Relaxed surfaces of Hf3Al3C5 (P63/mmc)

Miller indices refer to the conventional cell with roughly a = 3.3 Å, c = 27.4 Å. A slab's termination, or an adsorbate's site, needn't be the most stable one. Unless it was free, the lattice is the bulk crystal's, which may come from another functional.

A (0001) slab (6 Al, 10 C and 6 Hf atoms), relaxed in RPBE with the first 11 atoms held:
22
Lattice="3.3501 0 0 -1.6751 2.9013 0 0 0 40.642" pbc="T T F"
Al 0 1.934 6.296
C 0 0 6.873
Hf 1.675 0.967 8.559
C 0 1.934 9.757
Hf 0 0 11.128
C 1.675 0.967 12.498
Hf 0 1.934 13.734
C 0 0 15.296
Al 1.675 0.967 16.005
Al 0 0 18.049
C 1.675 0.967 18.049
Al 1.675 0.967 20.091
C 0 0 20.804
Hf 0 1.934 22.362
C 1.675 0.967 23.6
Hf 0 0 24.993
C 0 1.934 26.325
Hf 1.675 0.967 27.65
C 0 0 29.053
Al 0 1.934 29.963
C 0 1.934 31.955
Al 0 0 32.155

A (0001) slab (6 Al, 10 C and 6 Hf atoms), relaxed in RPBE with the first 11 atoms held:
22
Lattice="3.3501 0 0 -1.6751 2.9013 0 0 0 40.642" pbc="T T F"
Al 0 0 6.048
C 0 1.934 6.245
Al 0 1.934 8.243
C 0 0 9.136
Hf 1.675 0.967 10.565
C 0 1.934 11.801
Hf 0 0 13.171
C 1.675 0.967 14.542
Hf 0 1.934 15.778
C 0 0 17.34
Al 1.675 0.967 18.049
Al 0 0 20.102
C 1.675 0.967 20.093
Al 1.675 0.967 22.138
C 0 0 22.842
Hf 0 1.934 24.413
C 1.675 0.967 25.637
Hf 0 0 27.011
C 0 1.934 28.381
Hf 1.675 0.967 29.579
C 0 0 31.265
Al 0 1.934 31.841

A (0001) slab with H added as an adsorbate (24 Al, 40 C, 1 H and 24 Hf atoms), relaxed in RPBE with the first 44 atoms held:
89
Lattice="6.7002 0 0 -3.3501 5.8026 0 0 0 40.642" pbc="T T F"
Al 0 0 6.048
Al 3.35 0 6.048
Al -1.675 2.901 6.048
Al 1.675 2.901 6.048
C 0 1.934 6.245
C 3.35 1.934 6.245
C -1.675 4.835 6.245
C 1.675 4.835 6.245
Al 0 1.934 8.243
Al 3.35 1.934 8.243
Al -1.675 4.835 8.243
Al 1.675 4.835 8.243
C 0 0 9.136
C 3.35 0 9.136
C -1.675 2.901 9.136
C 1.675 2.901 9.136
Hf 1.675 0.967 10.565
Hf 5.025 0.967 10.565
Hf 0 3.868 10.565
Hf 3.35 3.868 10.565
C 0 1.934 11.801
C 3.35 1.934 11.801
C -1.675 4.835 11.801
C 1.675 4.835 11.801
Hf 0 0 13.171
Hf 3.35 0 13.171
Hf -1.675 2.901 13.171
Hf 1.675 2.901 13.171
C 1.675 0.967 14.542
C 5.025 0.967 14.542
C 0 3.868 14.542
C 3.35 3.868 14.542
Hf 0 1.934 15.778
Hf 3.35 1.934 15.778
Hf -1.675 4.835 15.778
Hf 1.675 4.835 15.778
C 0 0 17.34
C 3.35 0 17.34
C -1.675 2.901 17.34
C 1.675 2.901 17.34
Al 1.675 0.967 18.049
Al 5.025 0.967 18.049
Al 0 3.868 18.049
Al 3.35 3.868 18.049
Al 0 0 20.089
Al 3.35 0 20.089
C 1.675 0.967 20.092
C 5.025 0.967 20.093
Al -1.675 2.901 20.089
Al 1.675 2.901 20.103
C 0 3.868 20.092
C 3.35 3.868 20.092
Al 1.675 0.968 22.138
Al 5.025 0.967 22.14
Al 0 3.868 22.138
Al 3.35 3.868 22.138
C 0.001 -0.001 22.847
C 3.349 -0.001 22.847
C -1.675 2.902 22.847
C 1.675 2.901 22.839
Hf 0 1.934 24.416
Hf 3.35 1.934 24.416
Hf -1.675 4.835 24.411
Hf 1.675 4.836 24.416
C 1.675 0.966 25.645
C 5.025 0.967 25.642
C -0.001 3.869 25.645
C 3.351 3.869 25.645
Hf 0 0 27.013
Hf 3.35 0 27.013
Hf -1.675 2.902 27.013
Hf 1.675 2.901 27.023
C 0.008 1.939 28.389
C 3.342 1.939 28.389
C -1.675 4.835 28.401
C 1.675 4.827 28.389
Hf 1.675 0.944 29.611
Hf 5.025 0.967 29.559
Hf -0.02 3.88 29.611
Hf 3.37 3.88 29.611
C 3.356 0.003 31.21
C 6.695 0.003 31.21
C 5.025 2.895 31.21
C 1.675 2.901 31.341
Al -0.027 1.918 31.81
Al 3.377 1.918 31.81
Al 1.675 4.867 31.81
Al -1.675 4.835 32.028
H -1.675 4.835 33.646

A (0001) slab with H added as an adsorbate (24 Al, 40 C, 1 H and 24 Hf atoms), relaxed in RPBE with the first 44 atoms held:
89
Lattice="6.7002 0 0 -3.3501 5.8026 0 0 0 40.642" pbc="T T F"
Al 0 1.934 6.296
Al 3.35 1.934 6.296
Al -1.675 4.835 6.296
Al 1.675 4.835 6.296
C 0 0 6.873
C 3.35 0 6.873
C -1.675 2.901 6.873
C 1.675 2.901 6.873
Hf 1.675 0.967 8.559
Hf 5.025 0.967 8.559
Hf 0 3.868 8.559
Hf 3.35 3.868 8.559
C 0 1.934 9.757
C 3.35 1.934 9.757
C -1.675 4.835 9.757
C 1.675 4.835 9.757
Hf 0 0 11.128
Hf 3.35 0 11.128
Hf -1.675 2.901 11.128
Hf 1.675 2.901 11.128
C 1.675 0.967 12.498
C 5.025 0.967 12.498
C 0 3.868 12.498
C 3.35 3.868 12.498
Hf 0 1.934 13.734
Hf 3.35 1.934 13.734
Hf -1.675 4.835 13.734
Hf 1.675 4.835 13.734
C 0 0 15.296
C 3.35 0 15.296
C -1.675 2.901 15.296
C 1.675 2.901 15.296
Al 1.675 0.967 16.005
Al 5.025 0.967 16.005
Al 0 3.868 16.005
Al 3.35 3.868 16.005
Al 0 0 18.049
Al 3.35 0 18.049
C 1.675 0.967 18.049
C 5.025 0.967 18.049
Al -1.675 2.901 18.049
Al 1.675 2.901 18.049
C 0 3.868 18.049
C 3.35 3.868 18.049
Al 1.675 0.967 20.091
Al 5.025 0.967 20.091
Al 0 3.868 20.091
Al 3.35 3.868 20.091
C 0 0 20.801
C 3.35 0 20.801
C -1.675 2.901 20.801
C 1.675 2.901 20.799
Hf -0.001 1.934 22.359
Hf 3.35 1.934 22.36
Hf -1.675 4.836 22.361
Hf 1.675 4.836 22.359
C 1.675 0.968 23.598
C 5.025 0.967 23.597
C 0 3.868 23.598
C 3.349 3.868 23.598
Hf 3.351 0.001 24.982
Hf 6.698 0.001 24.981
Hf 1.675 2.901 24.973
Hf 5.025 2.9 24.982
C -0.003 1.932 26.332
C 3.353 1.932 26.332
C -1.675 4.836 26.322
C 1.675 4.839 26.332
Hf 1.673 0.97 27.607
Hf 5.024 0.968 27.641
Hf 0.005 3.865 27.61
Hf 3.346 3.868 27.607
C 1.668 2.905 29.026
C -1.676 2.911 29.097
C -3.33 5.791 29.101
C -0.009 5.798 29.097
Al 0.025 1.941 29.919
Al 3.309 1.958 29.902
Al -1.664 4.829 29.909
Al 1.682 4.811 29.919
C -0.009 1.955 31.917
C 3.302 1.962 31.893
C 1.652 4.833 31.917
Al 3.394 0.061 31.969
Al 4.994 2.832 31.969
C -1.702 4.851 31.969
Al 6.622 0.045 32.052
Al 1.647 2.918 32.114
H -1.473 4.719 33.054
